Relaxed structures: amorphous B53Al31Si16 oxynitride with 32% N

A learned potential made each cell by melting and quenching, and DFT then relaxed it at 0 K.

A cell of the glass, with its volume free (Al14B23N19O41Si7), relaxed in r2SCAN+rVV10:
104
Lattice="10.5852 0 0 0 10.5852 0 0 0 10.5852" pbc="T T T"
Al 6.53 10.33 0.002
B 3.838 9.535 0.148
O 0.446 0.682 0.232
O 5.914 5.757 0.351
N 0.066 5.022 0.805
Al 2.463 7.71 0.933
O 2.731 3.946 1.185
O 2.858 9.523 1.202
O 9.103 6.859 1.36
O 0.801 7.762 1.406
B 10.081 8.002 1.41
Al 7.754 8.152 1.362
N 9.303 9.164 1.502
B 9.553 5.529 1.552
Al 10.07 0.175 1.715
O 4.775 2.767 1.676
N 6.812 0.229 1.759
O 8.925 1.561 1.787
Si 5.503 6.163 1.839
B 3.373 2.892 1.859
O 3.839 6.52 1.909
B 7.504 1.441 1.995
Al 1.184 4.354 2.035
O 6.398 7.425 2.252
B 5.896 3.395 2.422
N 2.651 1.897 2.535
N 7.09 2.695 2.597
O 9.025 4.816 2.577
Al 2.937 0.016 2.692
O 0.387 2.916 2.725
B 1.253 1.834 2.791
Al 8.973 3.091 2.826
N 5.616 4.79 2.883
B 5.935 10.445 2.9
O 4.617 10.492 2.899
N 0.802 0.454 3.064
O 1.862 5.265 3.33
O 2.563 7.815 3.342
Si 3.098 6.247 3.438
O 6.544 9.998 4.05
O 8.675 0.384 4.307
B 7.875 9.812 4.305
B 2.132 8.461 4.441
B 1.114 0.105 4.461
Si 5.635 5.307 4.541
N 8.415 8.528 4.491
N 2.381 9.893 4.538
O 9.081 2.687 4.667
B 7.689 7.476 4.661
N 4.113 6.042 4.791
N 7.046 6.314 4.945
B 8.341 1.466 5.041
O 4.684 2.322 5.441
O 1.704 7.617 5.436
N 6.507 4.173 5.529
B 7.603 5.096 5.493
O 0.534 0.5 5.6
B 9.62 3.517 5.725
B 3.401 10.02 5.723
N 9.025 4.882 5.791
N 7.41 1.534 6.085
N 4.094 8.864 6.107
B 3.559 1.973 6.199
Si 6.113 2.619 6.156
B 9.828 5.892 6.236
Al 3.524 7.104 6.217
O 3.369 0.617 6.368
O 0.007 3.147 6.497
O 2.732 2.876 6.725
B 1.172 7.706 6.849
N 10.453 6.839 6.885
B 5.073 8.523 7.112
Si 0.311 10.507 7.135
O 0.981 9.039 7.321
O 9.32 10.454 7.315
O 2.272 6.994 7.55
O 6.199 9.088 7.486
Al 1.281 2.923 7.695
O 4.724 7.2 7.65
Al 8.103 1.014 7.757
O 5.777 2.637 7.753
O 8.558 7.729 8.141
B 9.687 7.068 8.186
N 0.903 1.1 8.294
O 8.312 2.613 8.495
Al 7.423 8.869 8.684
Si 6.839 3.072 8.922
N 1.362 4.205 9.008
O 6.616 4.689 9.031
Al 3.423 6.902 8.954
O 7.51 0.031 9.12
O 10.228 6.545 9.297
O 4.241 5.252 9.359
B 0.69 0.904 9.599
B 5.598 5.231 9.734
O 3.497 2.446 9.762
Al 2.954 4.033 9.878
Si 0.716 5.481 9.89
O 2.122 6.383 10.229
O 3.692 8.221 10.163
O 6.37 2.308 10.259
O 6.98 8.568 10.404
N 4.733 10.522 10.423
Al 4.767 1.724 10.583

A cell of the glass, with its volume free (Al14B23N19O41Si7), relaxed in r2SCAN+rVV10:
104
Lattice="10.4704 0 0 0 10.4704 0 0 0 10.4704" pbc="T T T"
Al 3.138 5.184 0.086
O 1.488 6.402 0.2
O 8.544 9.289 0.237
N 5.288 1.487 0.331
B 4.98 2.905 0.357
O 9.564 5.444 0.598
N 1.395 9.477 0.585
B 8.25 5.685 0.752
O 5.921 3.725 0.98
B 7.936 9.953 1.196
O 6.56 10.062 1.225
N 0.622 1.391 1.296
B 6.011 0.838 1.415
Al 1.384 7.79 1.413
B 1.109 0.092 1.617
O 5.013 7.516 1.681
O 8.482 2.967 1.784
N 3.645 5.434 1.853
O 7.649 5.848 2.005
B 3.899 6.83 2.001
Si 6.904 3.052 2.122
O 8.664 0.18 2.199
Al 9.592 1.729 2.334
Al 6.568 7.272 2.348
O 10.417 7.607 2.292
N 6.228 1.595 2.625
O 2.774 7.56 2.559
O 3.725 0.465 2.657
O 3.693 3.224 2.837
O 7.873 8.31 2.923
B 3.33 4.503 2.983
N 1.381 10.161 2.99
B 2.705 0.017 3.367
Al 4.545 1.828 3.38
Si 9.354 7.752 3.455
O 6.927 3.808 3.612
Al 7.706 5.388 3.872
O 6.243 6.432 3.932
Al 8.442 10.301 3.941
N 9.286 1.588 4.323
N 2.666 4.992 4.251
Al 2.798 6.838 4.251
N 9.187 6.362 4.353
O 9.707 9.096 4.365
Al 0.972 9.542 4.67
Al 7.904 2.78 4.818
O 2.82 10.292 4.806
O 4.307 7.385 4.871
O 1.184 2.652 5.023
B 5.605 7.146 4.956
O 7.118 10.21 5.003
O 1.613 7.845 5.099
N 4.363 1.716 5.219
B 9.655 5.308 5.158
O 8.597 4.354 5.283
Si 1.745 4.145 5.427
B 3.472 0.726 5.677
Si 10.447 1.724 5.671
O 0.41 5.077 5.71
O 0.548 0.193 6.034
B 6.66 0.517 5.975
N 6.75 2.014 6.005
O 6.42 7.549 5.97
B 5.242 2.378 6.166
B 1.513 7.751 6.516
O 3.201 0.548 6.996
O 2.219 3.86 7.045
O 0.467 8.45 6.976
O 5.935 10.406 7.008
N 9.962 2.306 7.213
O 2.404 7.044 7.224
N 5.064 3.144 7.336
Si 6.144 7.456 7.55
B 0.32 9.78 7.453
Al 6.799 2.766 7.838
O 6.72 6.033 7.948
O 4.581 7.704 7.855
B 3.517 6.818 8.03
N 9.503 10.094 8.046
Al 0.68 3.463 8.123
Al 3.746 4.053 8.127
B 2.719 0.385 8.222
B 6.148 9.895 8.229
O 7.004 8.68 8.319
Si 9.158 1.249 8.387
O 7.544 1.347 8.527
N 1.51 10.096 8.457
O 0.235 5.012 8.696
O 7.54 4.015 8.784
N 3.617 5.699 8.879
B 7.244 5.296 8.979
Al 8.784 8.783 9.089
O 9.81 7.407 9.299
O 5.354 10.071 9.284
N 3.365 1.025 9.371
N 1.422 2.584 9.601
B 4.681 0.687 9.784
B 2.811 2.301 9.806
Si 0.026 6.071 9.85
B 1.418 9.761 9.761
O 9.65 1.767 9.865
N 3.744 3.379 10.148
O 7.413 5.967 10.174
B 0.44 1.915 10.401

A cell of the glass, with its volume free (Al13B23N18O39Si6), relaxed in r2SCAN+rVV10:
99
Lattice="10.4669 0 0 0 10.4669 0 0 0 10.4669" pbc="T T T"
B 4.924 4.692 0.015
B 3.674 1.755 0.09
B 0.719 6.211 0.223
O 10.046 1.324 0.486
N 2.567 2.593 0.471
Al 6.468 1.592 0.786
N 4.62 1.132 0.92
O 4.035 4.482 1.015
B 6.834 9.469 1.041
B 2.81 3.793 1.147
O 0.795 7.049 1.296
N 7.398 0.185 1.504
Al 5.223 7.165 1.511
O 9.808 9.259 1.518
O 6.792 3.075 1.634
Al 9.184 0.401 1.732
O 3.661 7.788 1.753
O 6.664 8.25 1.782
O 1.959 9.406 1.84
O 1.892 4.518 1.892
Si 0.634 8.491 1.994
B 3.257 9.028 2.114
B 4.536 0.772 2.344
N 4.116 9.951 2.828
O 9.861 4.566 2.853
Al 5.887 3.08 3.082
Si 1.042 4.348 3.224
B 9.162 5.593 3.169
O 5.624 6.585 3.239
O 5.157 1.54 3.294
O 9.528 1.162 3.35
O 4.665 4.186 3.61
N 8.551 6.676 3.6
Al 6.96 7.899 3.56
O 0.413 8.212 3.604
O 1.304 2.957 3.891
O 1.197 5.634 4.228
B 4.65 9.79 4.187
Si 4.836 5.588 4.303
O 8.312 9.055 4.272
Al 0.544 1.518 4.434
Si 9.504 7.929 4.39
O 5.819 9.062 4.432
Al 8.329 1.742 4.544
O 7.196 3.272 4.481
O 1.692 0.339 4.935
O 3.433 6.205 4.936
B 1.981 6.406 5
O 4.05 10.316 5.296
N 7.06 0.749 5.466
N 9.763 2.134 5.676
N 5.693 5.377 5.742
Al 7.187 9.374 5.746
B 2.762 0.121 5.752
Si 6.65 3.969 5.919
O 7.214 7.564 5.902
O 9.902 7.806 5.956
B 6.295 1.575 6.124
N 1.789 7.272 6.104
B 0.72 8.122 6.516
O 7.807 4.848 6.721
Si 6.859 6.245 6.695
N 5.863 2.687 6.782
Al 3.422 6.788 6.773
B 9.4 2.199 6.923
O 4.544 8.093 6.926
N 2.631 0.202 7.199
O 7.939 9.687 7.388
N 0.604 9.186 7.483
B 1.332 10.391 7.858
O 8.772 2.149 8.031
B 3.707 0.508 8.14
B 4.46 8.695 8.124
Al 9.385 8.88 8.139
O 6.414 6.543 8.219
N 3.475 5.791 8.321
N 4.808 10.076 8.377
Al 7.999 0.631 8.523
O 1.695 4.01 8.483
Al 5.359 2.489 8.591
O 9.1 7.349 8.835
N 0.92 0.888 8.885
B 2.27 5.167 8.875
N 3.684 1.729 8.961
Al 1.919 2.43 9.198
B 4.12 6.649 9.286
O 4.041 8.006 9.251
N 6.479 1.177 9.362
O 9.279 10.217 9.375
B 5.761 10.344 9.435
B 6.508 6.26 9.54
O 5.487 3.88 9.59
B 10.307 0.673 9.803
B 8.93 6.401 9.765
O 1.84 5.903 9.993
O 7.649 6.056 10.215
O 6.204 9.308 10.248
N 5.215 6.18 10.313
O 9.95 5.718 10.35

A cell of the glass, with its volume free (Al13B22N19O38Si7), relaxed in r2SCAN+rVV10:
99
Lattice="10.3458 0 0 0 10.3458 0 0 0 10.3458" pbc="T T T"
B 0.34 5.319 0.112
Si 4.822 0.026 0.183
Si 7.748 9.477 0.205
Al 8.347 4.176 0.302
N 3.289 9.668 0.367
O 6.35 6.871 0.725
N 6.103 9.324 0.703
O 4.89 1.435 1.037
N 1.68 3.028 1.022
N 9.717 5.247 1.034
Al 3.064 4.212 1.077
B 5.736 8.002 1.207
N 6.836 3.904 1.308
Al 1.663 10.004 1.292
O 8.877 9.665 1.357
O 2.916 5.894 1.459
B 9.564 8.629 1.941
B 2.27 2.334 2.084
N 0.643 8.652 2.131
B 4.431 1.773 2.247
O 4.802 7.797 2.175
O 8.761 7.542 2.268
N 3.748 3.073 2.444
N 2.05 1.022 2.564
Si 9.353 6.054 2.551
Si 3.679 6.71 2.622
Si 7.314 3.823 2.902
B 1.205 7.622 2.952
O 8.45 2.606 3.065
O 8.245 5.159 3.311
O 2.556 7.665 3.306
N 4.341 0.792 3.387
N 0.455 6.436 3.394
O 4.314 5.552 3.59
B 2.863 0.581 3.683
Si 4.47 3.935 3.844
O 1.356 4.146 3.896
O 8.247 0.475 4.017
N 6.078 3.44 4.042
B 1.14 5.435 4.138
B 5.322 0.298 4.153
B 8.352 1.823 4.157
N 2.365 0.136 4.918
B 7.618 9.962 4.882
N 6.175 10.173 5.041
O 3.729 3.453 5.183
O 8.208 2.444 5.44
O 1.722 5.72 5.451
Al 2.098 3.891 5.555
O 8.251 9.03 5.646
Al 6.475 3.039 5.828
Al 1.046 0.914 5.915
O 9.854 0.27 6.014
O 1.855 8.025 5.969
Si 2.632 9.41 6.206
N 0.834 2.674 6.26
B 1.448 6.802 6.327
B 9.254 9.527 6.51
O 4.114 9.246 6.704
Al 9.35 2.945 6.806
O 6.778 4.386 6.777
Al 5.522 10.219 6.893
O 5.726 1.7 6.999
O 1.744 10.287 7.335
O 2.463 3.867 7.446
O 0.632 6.556 7.359
O 7.909 7.172 7.448
O 5.572 6.989 7.525
B 6.627 7.827 7.488
B 1.471 2.898 7.564
N 9.508 4.614 7.592
O 6.627 9.145 7.646
Al 7.819 5.33 7.703
O 3.362 6.33 7.753
N 9.544 9.03 7.853
O 8.621 1.847 7.96
B 0.211 5.426 8.034
B 4.335 7.183 8.116
B 5.611 1.824 8.427
B 8.638 8.085 8.37
O 1.117 2.312 8.67
Al 2.832 5.031 8.723
Al 0.76 9.631 8.723
O 5.075 0.619 8.939
O 6.025 2.858 9.107
O 4.209 8.028 9.198
B 8.49 1.634 9.259
N 1.039 5.244 9.326
O 1.804 8.354 9.292
N 7.341 5.389 9.5
O 7.846 0.532 9.741
N 8.103 7.94 9.711
B 3.056 8.64 9.726
O 4.045 4.477 9.934
Al 5.857 4.257 10.135
B 7.304 6.742 10.081
O 0.676 0.328 10.244
O 9.129 2.574 10.181
Al 0.569 2.119 10.273

A cell of the glass, with its volume free (Al14B23N19O41Si7), relaxed in r2SCAN+rVV10:
104
Lattice="10.6985 0 0 0 10.6985 0 0 0 10.6985" pbc="T T T"
N 6.097 8.157 0
N 7.563 2.35 0.14
N 1.02 7.162 0.072
B 4.697 7.822 0.079
B 1.133 5.737 0.176
B 7.775 0.951 0.453
Al 5.895 3.16 0.452
B 6.443 9.465 0.504
O 8.369 6.537 0.741
N 0 10.421 0.798
O 3.014 0.449 0.88
O 3.809 8.371 0.907
O 10.29 3.135 1.128
O 8.684 0.882 1.492
N 1.655 5.416 1.482
O 5.877 10.094 1.62
Al 3.085 9.694 1.748
B 9.937 0.28 1.793
Al 8.677 2.903 1.765
Al 1.26 7.24 1.839
O 6 2.848 2.176
Al 8.595 6.284 2.38
B 1.952 4.634 2.468
N 1.849 8.707 2.643
O 10.411 6.877 2.752
B 5.345 9.621 2.808
N 8.461 4.522 2.943
O 10.205 0.383 3.128
O 4.116 10.221 3.212
O 4.015 5.635 3.325
O 6.687 6.081 3.346
N 5.889 8.501 3.476
N 2.278 4.027 3.614
B 7.145 4.831 3.58
O 8.57 7.699 3.647
B 9.95 7.8 3.644
Si 6.43 2.5 3.682
N 8.157 2.097 3.774
Al 5.091 6.886 3.836
B 1.285 9.124 3.807
O 7.856 10.13 3.806
Si 8.916 0.601 4.171
B 1.512 2.885 4.188
B 3.472 4.714 4.187
Si 7.334 8.688 4.28
O 10.688 8.715 4.293
O 2.222 1.775 4.405
O 0.173 3.072 4.401
Al 9.223 3.554 4.404
O 6.466 3.977 4.408
O 5.379 1.55 4.493
Al 3.279 0.415 4.596
O 1.774 10.031 4.72
O 4.189 7.454 5.251
O 3.871 4.477 5.435
N 9.464 0.382 5.746
O 7.398 8.307 5.842
Al 0.353 10.211 5.821
B 5.73 1.393 5.919
N 8.799 4.478 5.995
O 6.556 0.361 6.154
O 10.142 6.596 6.22
O 3.674 0.318 6.305
B 4.102 7.278 6.526
B 9.888 5.3 6.597
O 5.448 2.389 6.748
Al 8.07 0.034 6.842
Al 4.189 3.586 6.88
B 7.994 4.132 7.017
N 0.34 8.812 6.973
B 0.07 7.439 7.177
O 2.77 2.628 7.329
O 3.159 6.651 7.346
O 1.297 0.204 7.408
Si 2.827 1.035 7.499
O 5.214 7.5 7.474
Al 6.98 7.888 7.485
O 10.532 4.695 7.62
B 0.895 9.634 7.973
N 5.006 4.769 8.129
O 7.599 9.444 8.136
N 7.415 3.804 8.177
Si 4.363 6.289 8.428
O 8.102 0.889 8.465
N 0.403 6.873 8.451
O 7.493 6.653 8.552
B 0.33 5.445 8.668
B 6.237 4.489 8.803
O 3.299 0.679 9.008
B 7.626 10.43 9.109
Al 8.369 2.528 9.163
O 10.066 2.529 9.286
N 0.915 9.216 9.344
B 0.775 7.734 9.537
N 0.691 4.811 9.893
O 4.236 6.782 9.932
O 6.354 4.763 10.218
Al 7.162 6.634 10.26
Si 3.162 1.534 10.417
O 1.785 2.401 10.428
Si 0.364 3.161 10.377
B 0.501 9.925 10.444
O 4.441 2.514 10.538
N 7.315 10.427 10.482
